Relaxed structures from a DFT study of MoCl5 adsorbed on Mo(110) precovered with 10.7 Si per nm²

They can include metastable forms and reference structures, such as a clean host or a free molecule. Learned potentials proposed many of the starting structures, and made any amorphous part.

A slab (Cl5Mo65Si12), relaxed in rev-vdW-DF2 with the first 32 atoms held:
82
Lattice="10.9074 0 0 -3.6358 10.2836 0 0 0 27.5" pbc="T T F"
Mo 0 0 6
Mo 2.727 0 6
Mo 5.454 0 6
Mo 8.181 0 6
Mo -0.909 2.571 6
Mo 1.818 2.571 6
Mo 4.545 2.571 6
Mo 7.272 2.571 6
Mo -1.818 5.142 6
Mo 0.909 5.142 6
Mo 3.636 5.142 6
Mo 6.363 5.142 6
Mo -2.727 7.713 6
Mo 0 7.713 6
Mo 2.727 7.713 6
Mo 5.454 7.713 6
Mo 0.909 1.285 8.226
Mo 3.636 1.285 8.226
Mo 6.363 1.285 8.226
Mo 9.089 1.285 8.226
Mo 0 3.856 8.226
Mo 2.727 3.856 8.226
Mo 5.454 3.856 8.226
Mo 8.181 3.856 8.226
Mo -0.909 6.427 8.226
Mo 1.818 6.427 8.226
Mo 4.545 6.427 8.226
Mo 7.272 6.427 8.226
Mo -1.818 8.998 8.226
Mo 0.909 8.998 8.226
Mo 3.636 8.998 8.226
Mo 6.363 8.998 8.226
Mo 1.786 2.555 10.423
Mo 4.553 2.562 10.443
Mo 3.652 5.13 10.445
Mo 6.373 5.137 10.443
Mo -2.715 7.697 10.413
Mo 0.026 7.694 10.431
Mo 5.459 7.748 10.423
Mo -0.89 10.278 10.413
Mo 8.166 0.012 10.456
Mo 10.902 0.004 10.491
Mo 7.25 2.586 10.52
Mo 9.982 2.581 10.455
Mo -1.807 5.131 10.507
Mo 0.911 5.143 10.455
Mo 2.726 7.711 10.455
Mo 1.832 10.277 10.507
Mo -1.747 8.948 12.511
Mo 3.578 1.251 12.59
Mo 2.685 3.75 12.579
Mo 4.631 6.502 12.579
Mo 7.285 6.493 12.59
Mo 0.88 1.268 12.712
Mo 9.049 1.315 12.654
Mo 0.048 3.855 12.704
Mo -0.898 6.434 12.745
Mo 1.799 6.441 12.656
Mo 0.907 8.986 12.745
Mo 3.654 8.953 12.704
Mo 6.37 9.031 12.713
Mo 6.375 1.291 12.784
Mo 5.492 3.829 12.789
Mo 8.179 3.842 12.784
Si 3.659 5.126 14.32
Si 4.381 2.518 14.596
Si 6.359 5.312 14.595
Si -2.757 8.014 14.618
Si -1.212 10.217 14.619
Si -0.894 2.615 14.669
Si 1.171 4.894 14.676
Si 3.047 7.548 14.675
Si 4.509 10.256 14.668
Si 4.856 0.179 14.815
Si 8.724 5.639 14.815
Si 10.554 0.252 14.85
Mo 2.833 5.709 16.475
Cl 3.556 3.12 16.574
Cl 5.517 5.886 16.572
Cl 0.395 5.382 16.836
Cl 2.351 8.121 16.838
Cl 3.157 5.48 18.788

A slab (Cl5Mo65Si12, net moment 3 μB), relaxed in rev-vdW-DF2 with the first 32 atoms held:
82
Lattice="10.9074 0 0 -3.6358 10.2836 0 0 0 27.5" pbc="T T F"
Mo 0 0 6
Mo 2.727 0 6
Mo 5.454 0 6
Mo 8.181 0 6
Mo -0.909 2.571 6
Mo 1.818 2.571 6
Mo 4.545 2.571 6
Mo 7.272 2.571 6
Mo -1.818 5.142 6
Mo 0.909 5.142 6
Mo 3.636 5.142 6
Mo 6.363 5.142 6
Mo -2.727 7.713 6
Mo 0 7.713 6
Mo 2.727 7.713 6
Mo 5.454 7.713 6
Mo 0.909 1.285 8.226
Mo 3.636 1.285 8.226
Mo 6.363 1.285 8.226
Mo 9.089 1.285 8.226
Mo 0 3.856 8.226
Mo 2.727 3.856 8.226
Mo 5.454 3.856 8.226
Mo 8.181 3.856 8.226
Mo -0.909 6.427 8.226
Mo 1.818 6.427 8.226
Mo 4.545 6.427 8.226
Mo 7.272 6.427 8.226
Mo -1.818 8.998 8.226
Mo 0.909 8.998 8.226
Mo 3.636 8.998 8.226
Mo 6.363 8.998 8.226
Mo -0.897 2.55 10.425
Mo 1.845 2.552 10.436
Mo 4.55 2.563 10.439
Mo 7.283 2.587 10.432
Mo 0.932 5.138 10.425
Mo 6.359 5.158 10.427
Mo -0.012 7.697 10.432
Mo 8.164 7.71 10.427
Mo -0.9 10.282 10.439
Mo 8.176 0.008 10.459
Mo -1.819 5.142 10.486
Mo 3.642 5.145 10.49
Mo 2.718 7.715 10.459
Mo 5.423 7.734 10.502
Mo 1.829 10.276 10.492
Mo 7.271 10.276 10.49
Mo 0.061 3.814 12.536
Mo 9.091 1.349 12.626
Mo 5.527 3.854 12.581
Mo 1.759 6.404 12.626
Mo 7.232 6.456 12.626
Mo -1.791 8.93 12.581
Mo 0.91 1.282 12.746
Mo 3.604 1.308 12.689
Mo 6.417 1.35 12.687
Mo 2.731 3.857 12.746
Mo 8.208 3.88 12.71
Mo -0.922 6.393 12.71
Mo 4.551 6.444 12.747
Mo 0.866 8.925 12.687
Mo 6.349 8.986 12.747
Mo 3.658 8.983 12.777
Si 5.269 0.131 14.512
Si 4.563 2.74 14.51
Si -1.062 10.21 14.51
Si 8.185 0.103 14.609
Si 6.225 5.165 14.623
Si 2.632 7.674 14.609
Si 8.113 7.835 14.622
Si -0.937 2.863 14.651
Si 0.625 5.071 14.651
Si 10.567 0.459 14.819
Si 3.089 5.31 14.819
Si 8.652 5.451 14.834
Cl 4.719 2.63 16.713
Cl -0.907 10.1 16.713
Cl 7.641 0.53 16.815
Cl 2.048 8.045 16.815
Mo 5.226 0.161 16.988
Cl 5.012 0.313 19.328

A slab (Cl5Mo65Si12, net moment 1.2 μB), relaxed in rev-vdW-DF2 with the first 32 atoms held:
82
Lattice="10.9074 0 0 -3.6358 10.2836 0 0 0 27.5" pbc="T T F"
Mo 0 0 6
Mo 2.727 0 6
Mo 5.454 0 6
Mo 8.181 0 6
Mo -0.909 2.571 6
Mo 1.818 2.571 6
Mo 4.545 2.571 6
Mo 7.272 2.571 6
Mo -1.818 5.142 6
Mo 0.909 5.142 6
Mo 3.636 5.142 6
Mo 6.363 5.142 6
Mo -2.727 7.713 6
Mo 0 7.713 6
Mo 2.727 7.713 6
Mo 5.454 7.713 6
Mo 0.909 1.285 8.226
Mo 3.636 1.285 8.226
Mo 6.363 1.285 8.226
Mo 9.089 1.285 8.226
Mo 0 3.856 8.226
Mo 2.727 3.856 8.226
Mo 5.454 3.856 8.226
Mo 8.181 3.856 8.226
Mo -0.909 6.427 8.226
Mo 1.818 6.427 8.226
Mo 4.545 6.427 8.226
Mo 7.272 6.427 8.226
Mo -1.818 8.998 8.226
Mo 0.909 8.998 8.226
Mo 3.636 8.998 8.226
Mo 6.363 8.998 8.226
Mo 2.713 0.017 10.448
Mo 4.529 2.573 10.427
Mo 7.272 2.552 10.431
Mo 6.368 5.132 10.42
Mo -2.71 7.709 10.428
Mo 2.734 7.7 10.424
Mo 5.48 7.71 10.433
Mo 4.553 10.28 10.411
Mo 5.439 0.003 10.48
Mo 10.904 0.005 10.502
Mo 1.793 2.598 10.491
Mo 9.986 2.568 10.475
Mo -1.8 5.133 10.492
Mo 3.628 5.145 10.479
Mo 0.909 5.151 10.463
Mo 0.006 7.721 10.45
Mo 3.685 8.984 12.532
Mo 3.593 1.327 12.636
Mo 5.479 3.816 12.572
Mo 7.248 6.442 12.616
Mo 1.819 6.491 12.644
Mo -1.786 8.975 12.613
Mo 9.01 1.242 12.681
Mo 6.327 1.273 12.677
Mo 8.139 3.809 12.706
Mo -0.853 6.487 12.711
Mo 4.529 6.458 12.704
Mo 0.921 9.017 12.736
Mo 6.362 8.966 12.701
Mo 0.913 1.3 12.764
Mo 0.039 3.847 12.757
Mo 2.739 3.845 12.75
Si 6.123 5.258 14.486
Si 9.835 2.532 14.57
Si 4.541 2.718 14.638
Si 9.026 5.125 14.56
Si 0.99 5.167 14.592
Si -2.701 7.639 14.602
Si 2.744 7.992 14.643
Si -0.903 10.245 14.609
Si 7.827 0.019 14.654
Si 5.178 0.347 14.848
Si 3.394 5.608 14.816
Si -3.351 10.055 14.753
Cl 9.799 2.393 16.642
Cl 6.59 5.59 16.637
Cl 0.506 5.467 16.73
Mo -1.847 6.355 16.66
Cl -0.755 8.379 16.953
Cl 8.853 5.518 18.811

A slab (Cl5Mo65Si12), relaxed in rev-vdW-DF2 with the first 32 atoms held:
82
Lattice="10.9074 0 0 -3.6358 10.2836 0 0 0 27.5" pbc="T T F"
Mo 0 0 6
Mo 2.727 0 6
Mo 5.454 0 6
Mo 8.181 0 6
Mo -0.909 2.571 6
Mo 1.818 2.571 6
Mo 4.545 2.571 6
Mo 7.272 2.571 6
Mo -1.818 5.142 6
Mo 0.909 5.142 6
Mo 3.636 5.142 6
Mo 6.363 5.142 6
Mo -2.727 7.713 6
Mo 0 7.713 6
Mo 2.727 7.713 6
Mo 5.454 7.713 6
Mo 0.909 1.285 8.226
Mo 3.636 1.285 8.226
Mo 6.363 1.285 8.226
Mo 9.089 1.285 8.226
Mo 0 3.856 8.226
Mo 2.727 3.856 8.226
Mo 5.454 3.856 8.226
Mo 8.181 3.856 8.226
Mo -0.909 6.427 8.226
Mo 1.818 6.427 8.226
Mo 4.545 6.427 8.226
Mo 7.272 6.427 8.226
Mo -1.818 8.998 8.226
Mo 0.909 8.998 8.226
Mo 3.636 8.998 8.226
Mo 6.363 8.998 8.226
Mo 4.544 2.573 10.429
Mo 7.275 2.559 10.412
Mo 9.998 2.553 10.422
Mo 0.919 5.16 10.413
Mo 6.388 5.154 10.435
Mo 2.719 7.723 10.423
Mo 2.725 0.009 10.456
Mo 1.815 2.563 10.457
Mo 3.633 5.132 10.454
Mo 9.089 5.138 10.491
Mo -0.02 7.723 10.465
Mo 5.469 7.708 10.459
Mo 8.172 7.704 10.488
Mo -3.624 10.265 10.514
Mo 1.815 10.282 10.486
Mo 4.551 10.273 10.46
Mo 5.519 3.832 12.514
Mo 3.616 1.337 12.626
Mo 9.045 1.288 12.61
Mo 0.086 3.83 12.571
Mo 1.808 6.46 12.577
Mo 3.659 8.962 12.633
Mo 6.363 1.31 12.704
Mo 8.232 3.805 12.705
Mo -0.879 6.436 12.708
Mo 4.525 6.456 12.653
Mo -1.783 8.979 12.693
Mo 0.916 9.042 12.727
Mo 0.938 1.301 12.75
Mo 2.765 3.885 12.76
Mo 7.205 6.431 12.79
Mo 6.336 9 12.777
Si -0.854 2.712 14.516
Si 0.648 5.256 14.539
Si 2.699 0.022 14.625
Si 4.563 2.829 14.602
Si 7.949 0.015 14.658
Si 5.604 5.214 14.658
Si -2.287 7.58 14.679
Si 2.381 7.869 14.65
Si 10.391 0.282 14.781
Si 8.373 5.156 14.756
Si 3.143 5.604 14.809
Si 5.086 0.45 14.853
Mo -0.938 6.006 16.391
Cl 0.817 7.725 16.483
Cl -0.404 3.43 16.587
Cl -2.381 8.104 16.813
Cl 7.755 4.836 16.958
Cl -0.65 5.878 18.725

A slab (Cl5Mo65Si12), relaxed in rev-vdW-DF2 with the first 32 atoms held:
82
Lattice="10.9074 0 0 -3.6358 10.2836 0 0 0 27.5" pbc="T T F"
Mo 0 0 6
Mo 2.727 0 6
Mo 5.454 0 6
Mo 8.181 0 6
Mo -0.909 2.571 6
Mo 1.818 2.571 6
Mo 4.545 2.571 6
Mo 7.272 2.571 6
Mo -1.818 5.142 6
Mo 0.909 5.142 6
Mo 3.636 5.142 6
Mo 6.363 5.142 6
Mo -2.727 7.713 6
Mo 0 7.713 6
Mo 2.727 7.713 6
Mo 5.454 7.713 6
Mo 0.909 1.285 8.226
Mo 3.636 1.285 8.226
Mo 6.363 1.285 8.226
Mo 9.089 1.285 8.226
Mo 0 3.856 8.226
Mo 2.727 3.856 8.226
Mo 5.454 3.856 8.226
Mo 8.181 3.856 8.226
Mo -0.909 6.427 8.226
Mo 1.818 6.427 8.226
Mo 4.545 6.427 8.226
Mo 7.272 6.427 8.226
Mo -1.818 8.998 8.226
Mo 0.909 8.998 8.226
Mo 3.636 8.998 8.226
Mo 6.363 8.998 8.226
Mo 8.175 0.015 10.436
Mo 1.809 2.572 10.442
Mo 7.268 2.576 10.444
Mo 10.002 2.557 10.427
Mo 0.913 5.135 10.426
Mo 6.365 5.15 10.421
Mo 2.713 7.716 10.436
Mo 5.445 7.716 10.449
Mo 8.178 7.708 10.432
Mo 4.54 2.563 10.455
Mo -1.807 5.132 10.486
Mo 3.648 5.139 10.489
Mo -0.008 7.715 10.455
Mo -3.624 10.27 10.488
Mo -0.901 10.281 10.46
Mo 1.82 10.28 10.506
Mo 9.056 1.313 12.577
Mo 3.582 1.35 12.581
Mo 0.057 3.817 12.559
Mo 5.526 3.849 12.575
Mo 1.756 6.468 12.556
Mo 7.245 6.457 12.582
Mo 3.686 8.925 12.584
Mo -1.766 8.969 12.63
Mo 8.196 3.864 12.72
Mo -0.907 6.418 12.739
Mo 6.342 8.982 12.703
Mo 0.905 1.264 12.769
Mo 6.366 1.257 12.798
Mo 2.73 3.878 12.783
Mo 4.525 6.409 12.78
Mo 0.911 9.004 12.855
Si 4.747 2.686 14.53
Si -0.877 2.706 14.565
Si 0.749 5.106 14.576
Si 6.252 5.173 14.581
Si 2.723 7.788 14.622
Si 8.06 7.834 14.585
Si -0.999 10.228 14.615
Si 4.415 10.262 14.555
Si 5.114 0.282 14.765
Si 10.392 0.282 14.794
Si 3.121 5.438 14.798
Si 8.631 5.476 14.833
Mo 3.328 1.811 16.362
Cl 1.148 2.638 16.567
Cl 3.779 4.424 16.736
Cl -1.162 9.743 16.793
Cl 5.576 0.406 16.881
Cl 3.483 1.917 18.692
